Relaxed point defects in Pr2SeS2 (Pnma)

Each is one defect in a periodic cell, named by the atoms that it adds and removes. Nearby atoms may have rearranged, and its site needn't be the most stable one. Unless it was free, the lattice is the bulk crystal's, which may come from another functional.

S in place of one Pr atom (Pr31S33Se16, charge +2, atomic moments summing to 0.7 μB), loosely relaxed in r2SCAN:
80
Lattice="7.7161 -8.2122 0 7.7161 8.2122 0 0 0 16.0373" pbc="T T T"
Pr 5.716 -5.093 0.735
Pr 13.434 -1.071 0.735
Pr 5.889 -1.045 0.703
Pr 5.889 3.093 0.704
S 8.582 -5.128 1.081
S 8.725 -1.045 1.126
S 8.726 3.094 1.126
S 8.585 7.179 1.08
Se 3.744 1.023 1.315
Se 11.636 -3.168 1.738
Se 3.919 -2.996 1.74
Se 11.631 1.024 1.771
Pr 0.999 1.024 3.198
Pr 8.807 -3.131 3.311
Pr 8.807 1.023 3.337
Pr 8.804 5.177 3.313
S 6.536 -5.117 3.517
S 6.526 -0.953 3.491
S 14.253 -1.046 3.517
S 6.528 3.004 3.491
S 10.457 -5.234 4.454
S 10.425 -1.049 4.518
S 2.743 -0.931 4.455
S 10.424 3.095 4.518
Pr 4.933 -3.068 4.718
Pr 12.658 1.026 4.737
Pr 4.934 5.117 4.718
Pr 4.977 1.024 4.896
Se 7.76 -7.188 6.235
Se 7.76 -3.072 6.238
Se 7.762 5.121 6.238
Se 7.777 1.024 6.291
S 4.815 -5.117 6.92
S 4.811 -1.033 6.949
S 12.533 -1.044 6.92
S 4.81 3.083 6.945
Pr 9.595 -5.132 7.279
Pr 1.879 -1.031 7.279
Pr 9.633 -1.037 7.325
Pr 9.633 3.087 7.325
Pr 5.796 -3.079 8.723
Pr 5.825 1.026 8.748
Pr 13.517 1.027 8.686
Pr 5.797 5.126 8.724
S 2.888 -3.069 9.122
S 10.605 -3.092 9.12
S 2.875 1.025 9.09
S 10.615 1.024 9.121
Se 7.648 -5.131 9.782
Se 7.677 -1.038 9.783
Se 7.68 3.087 9.785
Se 7.643 7.181 9.78
Pr 10.425 -5.17 11.242
Pr 2.706 -0.994 11.243
Pr 10.507 -1.043 11.302
Pr 10.511 3.09 11.304
S 4.991 1.025 11.527
S 12.727 1.025 11.505
S 4.974 -2.987 11.57
S 4.974 5.042 11.572
S 8.919 1.026 12.546
S 8.898 -3.108 12.579
S 1.133 1.029 12.65
S 8.897 5.156 12.58
Pr 6.634 -5.118 12.717
Pr 6.718 -0.997 12.677
Pr 14.352 -1.04 12.717
Pr 6.716 3.051 12.677
Se 11.516 -1.09 14.296
Se 3.792 -0.847 14.32
Se 3.791 2.894 14.322
Se 11.513 3.14 14.297
S 6.684 -3.026 14.908
S 6.793 1.025 14.936
S 14.213 1.024 14.856
S 6.682 5.073 14.909
S 2.845 1.023 15.214
Pr 9.563 -3.142 15.422
Pr 9.711 1.024 15.359
Pr 9.561 5.192 15.422

S in place of one Pr atom (Pr31S33Se16, charge -2, atomic moments summing to 0.7 μB), loosely relaxed in r2SCAN:
80
Lattice="7.7161 -8.2122 0 7.7161 8.2122 0 0 0 16.0373" pbc="T T T"
Pr 5.714 3.06 0.642
Pr 5.803 -5.114 0.7
Pr 5.753 -1.019 0.684
Pr 13.504 -1.026 0.698
S 8.66 -5.003 1.007
S 8.644 3.033 1.029
S 8.656 7.04 1.01
S 8.67 -1 1.064
Se 3.913 -3.08 1.698
Se 11.629 -3.069 1.678
Se 3.973 1.018 1.741
Se 11.643 1.04 1.715
Pr 8.638 5.072 3.125
Pr 8.806 -3.142 3.24
Pr 8.82 1.014 3.281
S 6.547 -5.049 3.465
S 14.231 -1.11 3.464
S 6.559 -0.993 3.49
S 6.546 3.095 3.46
S 10.425 -0.984 4.495
S 10.405 3.114 4.479
S 10.49 -4.863 4.568
S 2.638 -1.502 4.56
Pr 12.765 1.028 4.606
Pr 5.031 -3.121 4.71
S 2.145 0.473 4.709
Pr 4.928 1.12 4.679
Pr 4.926 5.183 4.73
Se 7.785 1.055 6.248
Se 7.772 -3.056 6.284
Se 7.739 5.165 6.294
Se 7.652 -7.102 6.375
S 4.799 -0.979 6.9
S 12.518 -0.991 6.923
S 4.853 3.076 6.946
S 12.534 3.073 6.907
Pr 9.664 -5.108 7.285
Pr 9.623 -0.997 7.288
Pr 9.62 3.12 7.269
Pr 1.873 -0.971 7.363
Pr 5.795 -3.054 8.676
Pr 5.795 1.035 8.696
Pr 13.465 1.038 8.749
Pr 5.798 5.146 8.69
S 2.885 -3.051 9.098
S 10.597 -3.066 9.098
S 2.877 1.059 9.138
S 10.577 1.058 9.114
Se 7.625 -5.121 9.777
Se 7.647 -1.015 9.759
Se 7.647 3.093 9.765
Se 7.636 7.208 9.795
Pr 10.451 -5.129 11.319
Pr 2.748 -0.998 11.336
Pr 10.466 -1.018 11.295
Pr 10.462 3.098 11.293
S 4.984 -3.068 11.483
S 4.988 1.036 11.491
S 12.693 1.034 11.519
S 4.981 5.139 11.491
S 8.842 -3.061 12.499
S 8.852 1.035 12.506
S 8.844 5.143 12.498
S 1.13 1.039 12.588
Pr 6.613 -5.122 12.74
Pr 6.596 -1.018 12.724
Pr 6.6 3.087 12.72
Pr 14.325 -1.018 12.75
Se 11.518 -1.012 14.227
Se 11.521 3.064 14.23
Se 3.76 -0.993 14.258
Se 3.757 3.053 14.251
S 6.721 -3.046 14.868
S 6.747 1.018 14.874
S 14.45 1.03 14.936
S 6.723 5.107 14.866
Pr 9.641 -3.063 15.304
Pr 9.663 1.018 15.302
Pr 9.654 5.119 15.285
Pr 1.891 1.028 15.517

Se in place of one Pr atom (Pr31S32Se17, charge +1), relaxed in r2SCAN:
80
Lattice="7.7161 -8.2122 0 7.7161 8.2122 0 0 0 16.0373" pbc="T T T"
Pr 5.741 -5.15 0.676
Pr 5.829 -1.042 0.719
Pr 13.457 -1.012 0.676
Pr 5.829 3.088 0.721
S 8.62 -5.097 1.113
S 8.693 -1.03 1.124
S 8.693 3.078 1.125
S 8.622 7.148 1.11
Se 3.758 1.021 1.371
Se 11.628 -3.116 1.737
Se 3.912 -3.049 1.74
Se 11.609 1.024 1.765
Pr 1.043 1.024 3.18
Pr 8.805 -3.119 3.306
Pr 8.812 1.023 3.328
Pr 8.803 5.167 3.308
S 6.548 -5.135 3.498
S 6.531 -0.962 3.505
S 14.265 -1.028 3.496
S 6.536 3.014 3.503
S 10.457 -5.202 4.477
S 2.746 -0.96 4.476
S 10.428 -1.046 4.527
S 10.428 3.091 4.527
Pr 4.943 -3.081 4.703
Pr 12.663 1.026 4.721
Pr 4.944 5.128 4.7
Pr 4.958 1.024 4.853
Se 7.763 -7.186 6.244
Se 7.768 -3.073 6.26
Se 7.767 1.025 6.288
Se 7.768 5.122 6.26
S 4.828 -5.122 6.922
S 4.824 -1.034 6.947
S 12.546 -1.041 6.919
S 4.825 3.086 6.945
Pr 9.609 -5.139 7.285
Pr 1.891 -1.024 7.284
Pr 9.641 -1.026 7.326
Pr 9.641 3.076 7.325
Pr 5.815 -3.089 8.729
Pr 5.831 1.025 8.743
Pr 13.521 1.024 8.701
Pr 5.815 5.141 8.732
S 2.898 -3.077 9.117
S 10.615 -3.083 9.115
S 2.891 1.027 9.097
S 10.617 1.025 9.131
Se 7.662 -5.152 9.806
Se 7.687 -1.04 9.779
Se 7.686 3.09 9.778
Se 7.664 7.2 9.804
Pr 10.463 -5.139 11.238
Pr 2.749 -1.024 11.24
Pr 10.503 -1.046 11.328
Pr 10.502 3.096 11.329
S 5.005 1.026 11.524
S 12.722 1.027 11.518
S 4.987 -3.023 11.567
S 4.986 5.073 11.567
S 8.902 1.025 12.535
S 8.862 -3.121 12.562
S 8.861 5.175 12.564
Pr 6.706 -1.007 12.681
S 1.271 1.029 12.653
Pr 6.707 3.06 12.681
Pr 6.623 -5.162 12.792
Pr 14.335 -0.998 12.791
Se 11.462 -1.123 14.291
Se 3.782 -0.931 14.285
Se 3.784 2.976 14.286
Se 11.463 3.172 14.288
S 6.661 -3.017 14.907
S 6.764 1.023 14.923
S 14.364 1.024 14.91
S 6.66 5.065 14.908
Se 2.596 1.023 15.075
Pr 9.697 1.025 15.341
Pr 9.541 -3.121 15.405
Pr 9.541 5.167 15.408

Se in place of one Pr atom (Pr31S32Se17, charge -1), loosely relaxed in r2SCAN:
80
Lattice="7.7161 -8.2122 0 7.7161 8.2122 0 0 0 16.0373" pbc="T T T"
Pr 5.799 -5.151 0.67
Pr 5.765 -0.995 0.736
Pr 13.516 -1.02 0.669
Pr 5.751 3.027 0.728
S 8.676 -5.086 1.15
S 8.663 -1.029 1.096
S 8.657 3.076 1.094
S 8.675 7.13 1.154
Se 3.925 -3.069 1.732
Se 11.641 -3.101 1.73
Se 11.631 1.022 1.748
Se 4.031 1.009 2.122
Pr 1.143 1.02 3.197
Pr 8.793 -3.102 3.3
Pr 8.819 1.022 3.293
Pr 8.788 5.141 3.304
S 6.555 -5.136 3.5
S 6.585 -1.039 3.516
S 14.267 -1.03 3.501
S 6.579 3.081 3.509
S 10.427 -1.027 4.522
S 10.425 3.069 4.524
S 10.419 -5.105 4.566
S 2.702 -1.068 4.569
Pr 4.935 -3.081 4.714
Pr 12.675 1.026 4.705
Pr 4.936 5.128 4.714
Pr 4.977 1.023 4.857
Se 7.772 -7.188 6.244
Se 7.755 -3.063 6.278
Se 7.803 1.024 6.277
Se 7.753 5.112 6.278
S 12.527 -1.034 6.914
S 12.525 3.082 6.916
S 4.806 -1.051 6.956
S 4.804 3.099 6.954
Pr 9.588 -5.122 7.312
Pr 1.871 -1.044 7.313
Pr 9.635 -1.028 7.326
Pr 9.633 3.079 7.327
Pr 5.783 -3.083 8.717
Pr 5.807 1.025 8.704
Pr 13.503 1.024 8.688
Pr 5.786 5.133 8.715
S 10.597 -3.07 9.115
S 2.882 1.023 9.061
S 10.608 1.025 9.122
S 10.596 5.122 9.121
Se 7.612 -5.129 9.75
Se 7.653 -1.033 9.766
Se 7.657 3.083 9.769
Se 7.614 7.177 9.751
Pr 10.395 -5.18 11.207
Pr 2.683 -0.982 11.217
Pr 10.495 -1.051 11.326
Pr 10.498 3.099 11.329
S 4.99 -3.047 11.539
S 4.999 1.026 11.48
S 12.708 1.025 11.503
S 4.988 5.103 11.536
S 1.094 1.027 12.429
S 8.854 -3.119 12.549
S 8.894 1.027 12.529
S 8.859 5.171 12.551
Pr 6.677 -1.026 12.7
Pr 6.679 3.084 12.699
Pr 6.638 -5.185 12.779
Pr 14.356 -0.972 12.781
Se 3.833 -0.985 14.136
Se 3.832 3.065 14.103
Se 11.465 -1.108 14.278
Se 11.464 3.159 14.282
S 6.704 -3.046 14.928
S 6.786 1.022 14.912
S 14.337 1.023 14.9
S 6.706 5.09 14.928
Pr 9.696 1.025 15.337
Se 3.253 1.051 15.254
Pr 9.563 -3.143 15.395
Pr 9.565 5.197 15.397

Se in place of one Pr atom (Pr31S32Se17, charge -3), relaxed in r2SCAN:
80
Lattice="7.7161 -8.2122 0 7.7161 8.2122 0 0 0 16.0373" pbc="T T T"
Pr 5.805 -5.121 0.723
Pr 5.769 -1.018 0.662
Pr 13.517 -1.026 0.722
Pr 5.763 3.075 0.652
S 8.67 -5.006 1.012
S 8.688 -0.993 1.038
S 8.686 3.05 1.03
S 8.667 7.059 1.012
Se 3.915 -3.077 1.666
Se 11.631 -3.079 1.665
Se 4.035 1.029 1.68
Se 11.646 1.034 1.717
Pr 8.752 -3.101 3.213
Pr 8.726 5.137 3.191
Pr 8.876 1.024 3.271
S 6.54 -5.044 3.485
S 14.252 -1.109 3.484
S 6.616 -1.045 3.467
S 6.616 3.121 3.459
S 10.452 -4.8 4.546
S 10.43 -1.012 4.481
S 10.427 3.079 4.475
S 2.7 -1.409 4.571
Se 2.309 0.946 4.644
Pr 5.09 1.055 4.626
Pr 4.966 -3.107 4.721
Pr 12.799 1.031 4.669
Pr 4.95 5.175 4.723
Se 7.815 1.031 6.248
Se 7.736 -3.091 6.293
Se 7.722 5.147 6.299
Se 7.481 -7.175 6.539
S 4.833 -0.998 6.924
S 12.469 -1.045 6.938
S 4.84 3.053 6.927
S 12.47 3.106 6.934
Pr 9.582 -5.221 7.237
Pr 9.606 -1.054 7.283
Pr 1.846 -0.936 7.257
Pr 9.604 3.118 7.278
Pr 5.769 -3.064 8.693
Pr 5.769 1.024 8.688
Pr 5.772 5.126 8.693
Pr 13.424 1.031 8.777
S 10.566 -3.132 9.092
S 2.849 -3.027 9.096
S 2.855 1.031 9.141
S 10.537 1.032 9.124
Se 7.61 -5.125 9.815
Se 7.642 -1.025 9.764
Se 7.638 3.079 9.765
Se 7.613 7.187 9.818
Pr 10.437 -5.142 11.307
Pr 2.724 -1.013 11.311
Pr 10.459 -1.034 11.291
Pr 10.455 3.09 11.293
S 4.961 -3.073 11.494
S 4.976 1.028 11.488
S 4.961 5.132 11.495
S 12.657 1.028 11.568
S 8.839 -3.066 12.502
S 8.851 1.026 12.5
S 8.836 5.123 12.499
S 1.124 1.029 12.591
Pr 6.604 -5.13 12.737
Pr 6.592 -1.023 12.708
Pr 14.32 -1.021 12.739
Pr 6.59 3.083 12.708
Se 3.776 -0.989 14.248
Se 11.524 -1.021 14.239
Se 3.771 3.05 14.25
Se 11.525 3.078 14.239
S 6.723 -3.056 14.863
S 6.76 1.026 14.859
S 14.455 1.03 14.945
S 6.723 5.116 14.863
Pr 9.649 -3.074 15.293
Pr 9.673 1.026 15.289
Pr 9.652 5.136 15.286
Pr 1.905 1.027 15.503

Se in place of one Pr atom (Pr31S32Se17, charge +2, atomic moments summing to 0.7 μB), loosely relaxed in r2SCAN:
80
Lattice="7.7161 -8.2122 0 7.7161 8.2122 0 0 0 16.0373" pbc="T T T"
Pr 5.711 -5.092 0.734
Pr 13.427 -1.07 0.731
Pr 5.856 -1.032 0.714
Pr 5.855 3.08 0.715
S 8.587 -5.153 1.049
S 8.591 7.208 1.045
S 8.71 -1.037 1.125
S 8.71 3.087 1.125
Se 3.777 1.023 1.402
Se 11.623 -3.156 1.743
Se 3.906 -3.007 1.745
Se 11.626 1.024 1.773
Pr 1.034 1.025 3.193
Pr 8.811 -3.121 3.31
Pr 8.809 1.023 3.338
Pr 8.809 5.168 3.312
S 6.553 -5.114 3.507
S 6.537 -0.97 3.499
S 14.27 -1.049 3.504
S 6.539 3.022 3.498
S 10.451 -5.211 4.472
S 2.736 -0.953 4.473
S 10.431 -1.046 4.522
S 10.43 3.092 4.523
Pr 4.936 -3.07 4.721
Pr 12.673 1.026 4.731
Pr 4.937 5.119 4.72
Pr 4.971 1.024 4.859
Se 7.77 -7.188 6.24
Se 7.768 -3.076 6.247
Se 7.77 5.125 6.248
Se 7.78 1.024 6.287
S 4.825 -5.123 6.919
S 4.816 -1.03 6.944
S 12.544 -1.039 6.919
S 4.815 3.08 6.94
Pr 9.606 -5.135 7.287
Pr 1.89 -1.029 7.288
Pr 9.637 -1.034 7.322
Pr 9.636 3.084 7.323
Pr 5.81 -3.084 8.716
Pr 5.825 1.026 8.736
Pr 13.526 1.026 8.69
Pr 5.812 5.13 8.717
S 2.899 -3.074 9.12
S 10.615 -3.088 9.118
S 2.879 1.025 9.106
S 10.624 1.024 9.125
Se 7.661 -5.142 9.807
Se 7.679 -1.036 9.78
Se 7.682 3.084 9.783
Se 7.656 7.19 9.806
Pr 10.451 -5.149 11.243
Pr 2.732 -1.017 11.245
Pr 10.504 -1.038 11.298
Pr 10.509 3.084 11.299
S 4.997 1.024 11.521
S 12.739 1.023 11.51
S 4.983 -3 11.556
S 4.983 5.056 11.558
S 8.913 1.026 12.543
S 8.89 -3.099 12.574
S 8.89 5.145 12.576
Pr 6.62 -5.097 12.725
Pr 14.338 -1.06 12.726
Pr 6.712 -0.994 12.682
S 1.198 1.03 12.725
Pr 6.71 3.047 12.681
Se 11.509 -1.083 14.288
Se 3.795 -0.925 14.296
Se 3.793 2.973 14.296
Se 11.509 3.13 14.29
S 6.674 -3.024 14.91
S 6.78 1.025 14.928
S 14.173 1.028 14.853
S 6.674 5.072 14.91
Se 2.659 1.023 15.141
Pr 9.558 -3.125 15.416
Pr 9.692 1.024 15.36
Pr 9.556 5.176 15.418

Se in place of one Pr atom (Pr31S32Se17, charge -2, atomic moments summing to 0.7 μB), relaxed in r2SCAN:
80
Lattice="7.7161 -8.2122 0 7.7161 8.2122 0 0 0 16.0373" pbc="T T T"
Pr 5.797 -5.121 0.715
Pr 5.748 -1.015 0.674
Pr 13.509 -1.031 0.715
Pr 5.741 3.067 0.664
S 8.657 -5.001 1.013
S 8.671 -0.994 1.048
S 8.667 3.046 1.038
S 8.653 7.053 1.014
Se 3.904 -3.077 1.682
Se 11.62 -3.08 1.677
Se 3.99 1.026 1.74
Se 11.633 1.031 1.711
Pr 8.738 -3.089 3.203
Pr 8.707 5.118 3.18
Pr 8.846 1.023 3.27
S 6.53 -5.039 3.483
S 14.241 -1.115 3.482
S 6.589 -1.027 3.484
S 6.587 3.095 3.477
S 10.415 -4.822 4.543
S 10.421 -1.008 4.484
S 10.417 3.075 4.48
S 2.659 -1.378 4.552
Se 2.144 0.946 4.6
Pr 12.757 1.03 4.612
Pr 4.954 -3.112 4.7
Pr 5.042 1.052 4.679
Pr 4.938 5.174 4.704
Se 7.745 -3.078 6.288
Se 7.793 1.032 6.253
Se 7.741 5.141 6.292
Se 7.625 -7.173 6.395
S 4.823 -0.997 6.917
S 12.517 -1.011 6.916
S 4.833 3.059 6.925
S 12.518 3.072 6.911
Pr 9.63 -5.148 7.301
Pr 1.898 -0.999 7.322
Pr 9.62 -1.036 7.279
Pr 9.619 3.102 7.276
Pr 5.797 -3.073 8.686
Pr 5.788 1.029 8.707
Pr 5.8 5.132 8.688
Pr 13.455 1.033 8.756
S 2.878 -3.057 9.101
S 10.595 -3.094 9.098
S 2.868 1.034 9.142
S 10.568 1.033 9.116
Se 7.637 -5.138 9.788
Se 7.651 -1.024 9.759
Se 7.654 3.082 9.763
Se 7.635 7.202 9.79
Pr 10.458 -5.14 11.331
Pr 2.74 -1.013 11.336
Pr 10.465 -1.03 11.301
Pr 10.467 3.087 11.301
S 4.979 -3.072 11.491
S 4.982 1.027 11.497
S 12.689 1.027 11.527
S 4.979 5.135 11.493
S 8.84 -3.073 12.499
S 8.848 1.03 12.503
S 8.839 5.127 12.499
S 1.129 1.032 12.59
Pr 6.611 -5.129 12.741
Pr 6.599 -1.023 12.72
Pr 14.33 -1.025 12.744
Pr 6.594 3.082 12.719
Se 11.527 -1.018 14.236
Se 11.524 3.073 14.239
Se 3.772 -0.989 14.263
Se 3.766 3.047 14.265
S 6.716 -3.052 14.869
S 6.746 1.025 14.875
S 14.446 1.028 14.94
S 6.716 5.108 14.869
Pr 9.642 -3.071 15.294
Pr 9.664 1.023 15.292
Pr 9.645 5.133 15.29
Pr 1.888 1.026 15.512

Pr in place of one S atom (Pr33S31Se16, charge +1), loosely relaxed in r2SCAN:
80
Lattice="7.7161 -8.2122 0 7.7161 8.2122 0 0 0 16.0373" pbc="T T T"
Pr 5.786 -5.137 0.727
Pr 5.77 -1.006 0.728
Pr 13.499 -1.016 0.727
Pr 5.771 3.059 0.728
S 8.683 -5.138 1.098
S 0.965 -1.023 1.101
S 8.687 -1.014 1.12
S 8.689 3.069 1.122
Se 3.872 1.027 1.739
Se 11.637 1.028 1.746
Se 3.921 -3.087 1.755
Se 11.637 -3.071 1.752
Pr 8.779 -3.074 3.295
Pr 1.068 1.026 3.296
Pr 8.774 1.022 3.315
Pr 8.778 5.123 3.297
S 6.564 -5.14 3.508
S 6.556 -1.021 3.511
S 14.276 -1.024 3.507
S 6.556 3.071 3.511
S 10.4 -5.122 4.503
S 2.682 -1.035 4.504
S 10.394 -1.023 4.512
S 10.395 3.081 4.511
Pr 4.907 -3.073 4.676
Pr 4.906 1.031 4.697
Pr 12.611 1.03 4.657
Pr 4.909 5.131 4.679
Se 7.752 -7.186 6.294
Se 7.735 -3.063 6.252
Se 7.758 1.026 6.285
Se 7.736 5.116 6.254
S 12.488 -1.058 6.869
S 4.768 -0.962 6.889
S 4.769 3.018 6.891
S 12.489 3.107 6.871
Pr 9.612 -5.096 7.28
Pr 1.894 -1.065 7.28
Pr 9.589 -1.032 7.323
Pr 9.589 3.082 7.324
Pr 13.362 1.025 8.527
Pr 5.689 -2.974 8.636
Pr 5.694 5.034 8.638
Pr 5.842 1.03 8.742
S 10.589 -3.083 9.157
S 2.823 1.025 9.203
S 10.6 1.026 9.175
S 10.587 5.133 9.156
Se 7.591 -4.843 9.665
Se 7.597 6.896 9.677
Se 7.65 -1.023 9.766
Se 7.652 3.076 9.768
Pr 8.283 -7.181 10.767
Pr 10.535 -1.029 11.344
Pr 10.533 3.079 11.346
Pr 10.715 -4.969 11.476
S 5.047 -3.071 11.533
Pr 2.995 -1.194 11.476
S 5.032 1.023 11.541
S 13.061 1.023 11.465
S 5.047 5.119 11.534
S 8.929 1.027 12.544
S 8.877 -3.043 12.561
S 8.877 5.095 12.563
Pr 6.727 -0.967 12.739
Pr 6.723 3.02 12.741
Pr 6.588 -4.931 12.927
Pr 6.584 6.985 12.92
Se 3.824 -1.021 14.325
Se 11.549 -1.018 14.286
Se 3.828 3.07 14.325
Se 11.548 3.072 14.289
S 6.819 -7.185 14.871
S 6.781 1.026 14.943
S 6.77 -3.025 15
S 6.769 5.077 14.999
Pr 1.948 1.023 15.317
Pr 9.686 -3.073 15.37
Pr 9.674 1.024 15.37
Pr 9.687 5.122 15.371

Pr in place of one S atom (Pr33S31Se16, charge +3, atomic moments summing to 1 μB), loosely relaxed in r2SCAN:
80
Lattice="7.7161 -8.2122 0 7.7161 8.2122 0 0 0 16.0373" pbc="T T T"
Pr 5.772 -5.136 0.692
Pr 5.77 -1.027 0.718
Pr 13.49 -1.016 0.691
Pr 5.769 3.08 0.718
S 8.675 -5.137 1.087
S 0.961 -1.023 1.087
S 8.664 -0.993 1.111
S 8.663 3.048 1.113
Se 11.645 -3.055 1.747
Se 3.927 -3.103 1.751
Se 3.886 1.023 1.751
Se 11.633 1.027 1.753
Pr 8.78 -3.046 3.247
Pr 8.783 5.089 3.248
Pr 1.104 1.024 3.256
Pr 8.798 1.022 3.286
S 6.601 -5.172 3.534
S 6.533 -0.989 3.51
S 14.317 -0.992 3.532
S 6.53 3.041 3.509
S 10.43 -5.067 4.435
S 2.717 -1.09 4.434
S 10.421 -1.04 4.539
S 10.426 3.092 4.541
Pr 4.93 -3.092 4.666
Pr 4.88 1.029 4.746
Pr 12.61 1.029 4.661
Pr 4.928 5.154 4.66
Se 7.635 -2.793 6.214
Se 7.832 1.03 6.212
Se 7.632 4.835 6.203
Se 8.098 -7.196 6.573
S 4.885 -5.158 6.907
S 12.595 -1.013 6.906
Pr 1.761 -1.457 7.047
Pr 9.484 -4.725 7.063
S 4.609 -0.877 7.104
S 4.613 2.93 7.096
Pr 9.701 -0.956 7.341
Pr 9.707 3.013 7.345
Pr 6.17 1.032 8.613
Pr 5.735 -3.052 8.691
Pr 13.464 1.022 8.702
Pr 5.738 5.093 8.694
S 10.596 -3.043 9.162
S 10.609 1.023 9.155
S 10.596 5.1 9.16
Pr 2.007 1.01 9.397
Se 7.764 -5.107 9.745
Se 7.747 7.148 9.735
Se 7.682 -1.109 9.819
Se 7.689 3.155 9.821
S 4.532 1.03 10.989
Pr 10.503 3.003 11.348
Pr 10.502 -0.957 11.353
S 5.063 -3.153 11.514
S 12.767 1.027 11.509
S 5.067 5.203 11.511
Pr 10.518 -4.774 11.641
Pr 2.803 -1.383 11.633
S 1.208 1.023 12.364
S 8.798 1.029 12.531
S 8.785 -2.927 12.623
S 8.796 4.981 12.628
Pr 6.638 -5.139 12.799
Pr 6.604 -1.029 12.753
Pr 14.354 -1.011 12.801
Pr 6.607 3.094 12.755
Se 3.822 -1.051 14.326
Se 11.517 -1.009 14.283
Se 3.82 3.105 14.327
Se 11.52 3.063 14.282
S 6.81 -7.183 14.898
S 6.684 1.026 14.884
S 6.733 -3.068 14.952
S 6.735 5.121 14.953
Pr 1.952 1.025 15.336
Pr 9.639 1.029 15.327
Pr 9.639 -3.039 15.407
Pr 9.645 5.089 15.409

Pr in place of one S atom (Pr33S31Se16, charge +5), loosely relaxed in r2SCAN:
80
Lattice="7.7161 -8.2122 0 7.7161 8.2122 0 0 0 16.0373" pbc="T T T"
Pr 5.794 -5.147 0.73
Pr 5.8 -1.024 0.715
Pr 13.51 -1.02 0.727
Pr 5.802 3.068 0.714
S 8.717 -5.136 1.08
S 1 -1.032 1.078
S 8.705 -1.009 1.087
S 8.707 3.054 1.087
Se 3.951 -3.096 1.748
Se 11.669 -3.074 1.749
Se 3.909 1.023 1.723
Se 11.64 1.023 1.752
Pr 8.824 -3.042 3.246
Pr 1.137 1.022 3.204
Pr 8.825 5.086 3.246
Pr 8.839 1.023 3.257
S 6.589 -1 3.482
S 6.588 3.052 3.48
S 6.653 -5.193 3.557
S 14.367 -0.971 3.554
S 10.447 -5.1 4.414
S 2.734 -1.067 4.41
S 10.471 -1.045 4.524
S 10.471 3.092 4.527
Pr 4.988 -3.087 4.635
Pr 12.616 1.026 4.624
Pr 4.987 5.138 4.634
Pr 4.926 1.027 4.652
Se 7.719 -2.911 6.208
Se 7.857 1.025 6.179
Se 7.717 4.958 6.207
Se 8.145 -7.185 6.749
S 4.911 -5.159 6.911
S 4.762 -0.975 6.922
S 12.625 -1.005 6.909
S 4.757 3.019 6.929
Pr 1.921 -1.392 7.045
Pr 9.637 -4.772 7.051
Pr 9.69 -0.983 7.309
Pr 9.689 3.034 7.313
Pr 6.123 1.023 8.511
Pr 5.732 -2.995 8.679
Pr 13.341 1.022 8.685
Pr 5.732 5.044 8.675
S 10.553 1.024 9.145
S 10.603 -3.045 9.155
S 10.601 5.099 9.156
Pr 1.49 1.02 9.622
Se 7.675 -4.958 9.814
Se 7.648 -1.036 9.833
Se 7.646 3.084 9.83
Se 7.668 7.004 9.816
S 4.148 1.022 10.563
Pr 10.51 -0.944 11.347
Pr 10.508 2.991 11.348
S 5.086 -3.151 11.527
S 12.752 1.025 11.5
S 5.087 5.19 11.523
Pr 10.608 -4.752 11.636
Pr 2.898 -1.415 11.641
S 1.161 1.02 12.447
S 8.834 1.021 12.536
S 8.837 -2.954 12.62
S 8.836 5.003 12.618
Pr 6.627 -5.164 12.844
Pr 6.689 -1.087 12.803
Pr 14.339 -1.004 12.844
Pr 6.692 3.133 12.804
Se 3.886 -1.013 14.285
Se 11.573 -1.02 14.281
Se 3.885 3.056 14.282
Se 11.576 3.066 14.282
S 6.808 -7.19 14.947
S 6.738 1.021 14.881
S 6.782 -3.085 14.959
S 6.781 5.127 14.959
Pr 9.7 1.024 15.325
Pr 9.714 -3.053 15.404
Pr 1.977 1.023 15.36
Pr 9.714 5.097 15.403

Pr in place of one S atom (Pr33S31Se16, charge +2, atomic moments summing to 0.4 μB), loosely relaxed in r2SCAN:
80
Lattice="7.7161 -8.2122 0 7.7161 8.2122 0 0 0 16.0373" pbc="T T T"
Pr 5.789 -5.135 0.725
Pr 5.779 -1.006 0.735
Pr 13.504 -1.02 0.724
Pr 5.78 3.059 0.734
S 8.682 -5.13 1.115
S 0.966 -1.03 1.118
S 8.691 -1.016 1.118
S 8.694 3.07 1.119
Se 3.929 -3.091 1.744
Se 11.645 -3.068 1.742
Se 11.655 1.027 1.72
Se 3.879 1.027 1.764
Pr 8.779 -3.072 3.304
Pr 1.058 1.026 3.335
Pr 8.775 1.023 3.315
Pr 8.778 5.121 3.303
S 6.559 -5.14 3.505
S 6.558 -1.018 3.512
S 14.272 -1.022 3.505
S 6.558 3.068 3.511
S 10.402 -5.119 4.512
S 2.684 -1.039 4.514
S 10.397 -1.022 4.507
S 10.398 3.079 4.507
Pr 4.912 -3.074 4.673
Pr 4.913 1.029 4.714
Pr 12.609 1.029 4.656
Pr 4.914 5.13 4.675
Se 7.739 -7.185 6.292
Se 7.74 -3.072 6.257
Se 7.752 1.026 6.281
Se 7.74 5.124 6.258
S 12.49 -1.053 6.869
S 4.768 -0.961 6.903
S 4.768 3.015 6.905
S 12.49 3.102 6.871
Pr 9.607 -5.113 7.285
Pr 1.89 -1.048 7.285
Pr 9.587 -1.027 7.313
Pr 9.587 3.076 7.314
Pr 13.353 1.026 8.539
Pr 5.706 -2.987 8.619
Pr 5.71 5.043 8.62
Pr 5.843 1.029 8.747
S 10.59 -3.08 9.143
S 10.589 5.132 9.141
S 2.796 1.025 9.234
S 10.592 1.026 9.17
Se 7.584 -4.894 9.68
Se 7.587 6.948 9.686
Se 7.653 -1.031 9.769
Se 7.656 3.084 9.771
Pr 8.305 -7.182 10.89
Pr 10.509 -1.02 11.323
Pr 10.511 3.072 11.323
Pr 10.72 -4.935 11.452
S 5.045 -3.055 11.506
Pr 2.999 -1.227 11.451
S 5.021 1.024 11.542
S 13.042 1.024 11.472
S 5.045 5.109 11.505
S 8.922 1.029 12.545
S 8.872 -3.052 12.558
S 8.873 5.1 12.558
Pr 6.723 -0.958 12.735
Pr 6.718 3.011 12.737
Pr 6.539 -4.903 12.914
Pr 6.543 6.957 12.911
Se 3.81 -1.015 14.307
Se 11.554 -1.02 14.274
Se 3.812 3.067 14.308
Se 11.551 3.075 14.277
S 6.929 -7.185 14.772
S 6.775 1.026 14.943
S 6.759 -3.015 14.994
S 6.758 5.067 14.993
Pr 9.678 -3.073 15.37
Pr 2.019 1.024 15.427
Pr 9.673 1.023 15.371
Pr 9.679 5.127 15.369
